Relaxed structures: Bi(0001) on TiO2(110) (rutile structure)

The metal film is strained to fit the substrate, and the learned potential PET-MAD placed it. DFT then relaxed the substrate's upper half and the film's two nearest planes, with the rest of the film rigid.

The strained film alone (48 Bi atoms), relaxed in r2SCAN+rVV10:
48
Lattice="-6.4818 -5.9037 0 12.9636 -8.8555 0 0 0 32.4541" pbc="T T F"
Bi 7.391 -10.301 16.895
Bi 3.359 -8.83 16.904
Bi 10.645 -7.351 16.891
Bi -0.688 -7.349 16.875
Bi -4.758 -5.879 16.894
Bi 6.584 -5.879 16.884
Bi 2.542 -4.402 16.89
Bi -1.504 -2.921 16.879
Bi 8.999 -12.287 18.547
Bi 0.883 -9.344 18.546
Bi -3.149 -7.863 18.544
Bi 8.179 -7.858 18.549
Bi 0.077 -4.908 18.541
Bi 4.937 -10.82 18.565
Bi 12.229 -9.34 18.55
Bi 4.13 -6.387 18.558
Bi 6.471 -12.845 21.139
Bi 2.419 -11.369 21.139
Bi 9.711 -9.893 21.139
Bi 5.66 -8.417 21.139
Bi 1.609 -6.941 21.139
Bi -2.442 -5.465 21.139
Bi 4.85 -3.99 21.139
Bi 0.799 -2.514 21.139
Bi 7.281 -10.385 22.752
Bi 3.23 -8.909 22.752
Bi -0.822 -7.433 22.752
Bi 10.522 -7.433 22.752
Bi -4.873 -5.957 22.752
Bi 6.47 -5.957 22.752
Bi 2.419 -4.482 22.752
Bi -1.632 -3.006 22.752
Bi 8.901 -12.353 25.151
Bi 4.85 -10.877 25.151
Bi 0.799 -9.401 25.151
Bi 12.142 -9.401 25.151
Bi -3.252 -7.925 25.151
Bi 8.091 -7.925 25.151
Bi 4.04 -6.449 25.151
Bi -0.011 -4.973 25.151
Bi 6.471 -12.845 26.763
Bi 2.419 -11.369 26.763
Bi 9.711 -9.893 26.763
Bi 5.66 -8.417 26.763
Bi 1.609 -6.941 26.763
Bi -2.442 -5.465 26.763
Bi 4.85 -3.99 26.763
Bi 0.799 -2.514 26.763

The substrate's slab alone (84 O and 42 Ti atoms), relaxed in r2SCAN+rVV10:
126
Lattice="-6.4818 -5.9037 0 12.9636 -8.8555 0 0 0 32.4541" pbc="T T F"
O 3.243 -11.798 5.5
O 9.724 -11.798 5.5
O 3.243 -8.846 5.5
O 9.724 -8.846 5.5
O -3.239 -5.894 5.5
O 3.243 -5.894 5.5
O 3.243 -2.942 5.5
O 5.283 -13.275 6.554
O 7.685 -13.275 6.556
O 1.203 -10.323 6.556
Ti 3.243 -10.316 6.579
O 5.283 -10.323 6.554
O 7.685 -10.323 6.556
Ti 9.725 -10.316 6.579
Ti -3.239 -7.364 6.579
O -1.199 -7.371 6.554
O 1.203 -7.372 6.556
Ti 3.243 -7.364 6.579
O 5.283 -7.371 6.554
O 7.685 -7.372 6.556
Ti 9.725 -7.364 6.579
Ti -3.239 -4.412 6.579
O -1.199 -4.42 6.554
O 1.203 -4.42 6.556
Ti 3.243 -4.412 6.579
O 5.283 -4.42 6.554
O -1.199 -1.468 6.554
O 1.203 -1.468 6.556
Ti 6.484 -11.805 6.844
Ti 0.002 -8.854 6.844
Ti 6.484 -8.854 6.844
Ti -6.48 -5.902 6.844
Ti 0.002 -5.902 6.844
Ti 6.484 -5.902 6.844
Ti 0.002 -2.95 6.844
O 3.243 -11.806 8.021
O 3.243 -8.854 8.021
O 9.724 -8.854 8.021
O -3.239 -5.902 8.021
O 3.243 -5.902 8.021
O -3.239 -2.95 8.021
O 3.243 -2.95 8.021
O 6.482 -11.806 8.69
O 0 -8.854 8.69
O 6.482 -8.854 8.69
O -6.482 -5.902 8.69
O 0 -5.902 8.69
O 6.482 -5.902 8.69
O 0 -2.95 8.69
O 4.509 -13.283 9.963
Ti 6.482 -13.283 9.963
Ti 3.241 -11.807 9.963
O 1.972 -10.331 9.963
O 4.509 -10.331 9.963
Ti 6.482 -10.331 9.963
O 8.454 -10.331 9.963
O 10.991 -10.331 9.963
Ti 3.241 -8.855 9.963
Ti 9.723 -8.855 9.963
O -1.972 -7.38 9.963
Ti 0 -7.38 9.963
O 1.972 -7.38 9.963
O 4.509 -7.38 9.963
Ti 6.482 -7.38 9.963
O 8.454 -7.38 9.963
Ti -3.241 -5.904 9.963
Ti 3.241 -5.904 9.963
O -4.509 -4.428 9.963
O -1.972 -4.428 9.963
Ti 0 -4.428 9.963
O 1.972 -4.428 9.963
O 4.509 -4.428 9.963
Ti 6.482 -4.428 9.963
Ti -3.241 -2.952 9.963
Ti 3.241 -2.952 9.963
Ti 0 -1.476 9.963
O 1.972 -1.476 9.963
O 6.482 -11.806 11.236
O 0 -8.854 11.236
O 6.482 -8.854 11.236
O -6.482 -5.902 11.236
O 0 -5.902 11.236
O 6.482 -5.902 11.236
O 0 -2.95 11.236
O 3.242 -11.812 11.905
O 3.242 -8.861 11.905
O 9.724 -8.861 11.905
O -3.24 -5.909 11.905
O 3.242 -5.909 11.905
O -3.24 -2.957 11.905
O 3.242 -2.957 11.905
Ti 6.483 -14.755 13.083
Ti 6.483 -11.803 13.083
Ti 0.001 -8.852 13.083
Ti 6.483 -8.852 13.083
Ti 0.001 -5.9 13.083
Ti 6.483 -5.9 13.083
Ti 0.001 -2.948 13.083
Ti 3.242 -10.313 13.347
Ti 9.724 -10.313 13.347
Ti -3.24 -7.361 13.347
Ti 3.242 -7.361 13.347
Ti 9.724 -7.361 13.347
Ti -3.24 -4.409 13.347
Ti 3.242 -4.409 13.347
O 5.282 -13.28 13.371
O 7.684 -13.28 13.37
O 1.203 -10.328 13.37
O 5.282 -10.328 13.371
O 7.684 -10.328 13.37
O -1.2 -7.376 13.371
O 1.203 -7.376 13.37
O 5.282 -7.376 13.371
O 7.684 -7.376 13.37
O -1.2 -4.425 13.371
O 1.203 -4.425 13.37
O 5.282 -4.425 13.371
O -1.2 -1.473 13.371
O 1.203 -1.473 13.37
O 3.242 -11.8 14.428
O 9.724 -11.8 14.428
O 3.242 -8.849 14.428
O 9.724 -8.849 14.428
O -3.24 -5.897 14.428
O 3.242 -5.897 14.428
O 3.242 -2.945 14.428

The strained film alone (48 Bi atoms), relaxed in r2SCAN+rVV10:
48
Lattice="-6.4818 -5.9037 0 12.9636 -8.8555 0 0 0 32.4541" pbc="T T F"
Bi 7.517 -10.313 16.431
Bi 3.466 -8.837 16.431
Bi -0.586 -7.361 16.431
Bi 10.758 -7.361 16.431
Bi -4.637 -5.885 16.431
Bi 6.706 -5.885 16.431
Bi 2.655 -4.41 16.431
Bi -1.396 -2.934 16.431
Bi 9.104 -12.302 18.095
Bi 5.053 -10.826 18.095
Bi 12.345 -9.35 18.095
Bi 1.002 -9.35 18.095
Bi -3.049 -7.874 18.095
Bi 8.294 -7.874 18.095
Bi 4.243 -6.398 18.095
Bi 0.192 -4.922 18.095
Bi 6.561 -12.884 20.735
Bi 2.51 -11.408 20.735
Bi 9.802 -9.932 20.735
Bi 5.751 -8.456 20.735
Bi 1.7 -6.981 20.735
Bi -2.351 -5.505 20.735
Bi 4.941 -4.029 20.735
Bi 0.89 -2.553 20.735
Bi 7.371 -10.424 22.348
Bi 3.32 -8.948 22.348
Bi -0.731 -7.473 22.348
Bi 10.612 -7.473 22.348
Bi -4.782 -5.997 22.348
Bi 6.561 -5.997 22.348
Bi 2.51 -4.521 22.348
Bi -1.541 -3.045 22.348
Bi 8.992 -12.392 24.746
Bi 4.941 -10.916 24.746
Bi 0.89 -9.44 24.746
Bi 12.233 -9.44 24.746
Bi -3.162 -7.965 24.746
Bi 8.182 -7.964 24.746
Bi 4.13 -6.489 24.746
Bi 0.079 -5.013 24.746
Bi 6.561 -12.884 26.359
Bi 2.51 -11.408 26.359
Bi 9.802 -9.932 26.359
Bi 5.751 -8.456 26.359
Bi 1.7 -6.981 26.359
Bi -2.351 -5.505 26.359
Bi 4.941 -4.029 26.359
Bi 0.89 -2.553 26.359
